Relaxed structures from a DFT study of the aqueous cleavage of the Si-C bond of Si(OSiH3)2(OH)-CH3 (a cluster model of a low-k organosilicate) by HF; 3 further explicit waters

They can include metastable forms and fragments. Learned potentials proposed many of the starting structures.

The reactants' complex (1 C, 1 F, 17 H, 6 O and 3 Si atoms, singlet), relaxed in B3LYP-D4 in a continuum of water:
28
pbc="F F F"
O -1.123 -0.274 0.981
Si -0.985 -0.137 -0.647
O -0.903 -1.611 -1.355
Si -0.434 -3.186 -1.236
O 0.462 0.608 -0.976
Si 1.741 0.334 -2.002
C -2.392 0.84 -1.303
F 2.613 0.863 2.318
O -1.185 2.108 2.422
O 1.173 2.371 1.134
O 0.973 -1.333 2.229
H -0.359 -0.693 1.475
H 0.148 -3.598 -2.534
H -1.614 -4.028 -0.926
H 0.579 -3.336 -0.162
H 1.31 0.526 -3.407
H 2.244 -1.048 -1.821
H 2.792 1.313 -1.648
H -3.349 0.343 -1.08
H -2.305 0.954 -2.395
H -2.407 1.843 -0.849
H 2 1.535 1.812
H -1.901 2.69 2.123
H -1.336 1.253 1.957
H 0.319 2.408 1.645
H 0.937 1.878 0.319
H 1.641 -0.614 2.271
H 1.363 -2.011 1.655

The products' complex (1 C, 1 F, 17 H, 6 O and 3 Si atoms, singlet), relaxed in B3LYP-D4 in a continuum of water:
28
pbc="F F F"
O -0.007 0.151 -1.829
Si -0.11 1.639 -1.215
O 1.059 1.989 -0.176
Si 2.503 2.005 0.612
O -1.565 1.889 -0.581
Si -2.723 1.77 0.585
C 0.062 -0.689 1.807
F 0.008 2.686 -2.434
O 1.944 -1.523 -1.453
O -1.884 -1.85 -1.311
O 0.236 -3.457 -0.57
H -1.318 -1.07 -1.507
H 3.195 0.711 0.404
H 2.248 2.218 2.054
H 3.329 3.109 0.073
H -2.156 2.172 1.893
H -3.834 2.673 0.211
H -3.208 0.371 0.654
H -0.049 -1.42 2.621
H 0.002 0.329 2.216
H -0.739 -0.841 1.071
H 0.803 -0.439 -1.685
H 2.54 -1.241 -0.742
H 1.034 -0.833 1.315
H -2.447 -1.567 -0.574
H -0.589 -2.944 -0.759
H 0.251 -3.563 0.393
H 1.416 -2.273 -1.073

An intermediate (1 C, 1 F, 17 H, 6 O and 3 Si atoms, singlet), relaxed in B3LYP-D4 in a continuum of water:
28
pbc="F F F"
O -1.342 0.348 -1.39
Si -0.237 -0.789 -0.776
O 0.748 0.609 -0.135
Si 2.289 0.982 -0.593
O 1.1 -1.225 -1.694
Si 1.414 -2.346 -2.851
C -0.487 -1.504 0.934
F -1.178 -2.057 -1.565
O -2.556 2.107 0.282
O -0.337 2.056 1.573
O -0.437 0.738 3.819
H -2.046 -0.082 -1.898
H 3.272 -0.07 -0.239
H 2.407 1.306 -2.036
H 2.648 2.206 0.174
H 0.564 -2.152 -4.053
H 1.232 -3.729 -2.345
H 2.834 -2.17 -3.245
H -1.169 -0.848 1.501
H -0.922 -2.513 0.92
H 0.463 -1.531 1.489
H -2.177 1.501 -0.409
H 0.16 1.43 0.872
H -2.737 2.944 -0.173
H -1.27 2.173 1.172
H -0.417 1.551 2.448
H -0.88 -0.117 3.695
H -0.938 1.181 4.523

An intermediate (1 C, 1 F, 17 H, 6 O and 3 Si atoms, singlet), relaxed in B3LYP-D4 in a continuum of water:
28
pbc="F F F"
O -0.877 1.412 0.306
Si 0.789 1.248 0.238
O 1.472 0.889 -1.233
Si 2.122 1.703 -2.507
O 0.38 -0.719 0.221
Si 0.777 -1.764 -1.033
C 1.762 0.971 1.796
F 1.054 2.924 0.089
O -3.331 -1.866 1.235
O -0.841 -1.693 2.245
O -2.699 -0.264 -0.87
H -1.179 2.333 0.303
H 3.328 2.459 -2.093
H 1.134 2.639 -3.097
H 2.502 0.689 -3.518
H 2.242 -1.859 -1.194
H 0.245 -3.081 -0.607
H 0.127 -1.362 -2.296
H 2.129 1.914 2.226
H 2.627 0.323 1.584
H 1.147 0.455 2.55
H -2.042 0.358 -0.473
H -3.525 -2.756 0.905
H -1.791 -1.782 1.955
H -0.848 -1.054 2.975
H -0.105 -1.099 1.043
H -3.426 0.297 -1.176
H -3.172 -1.314 0.425
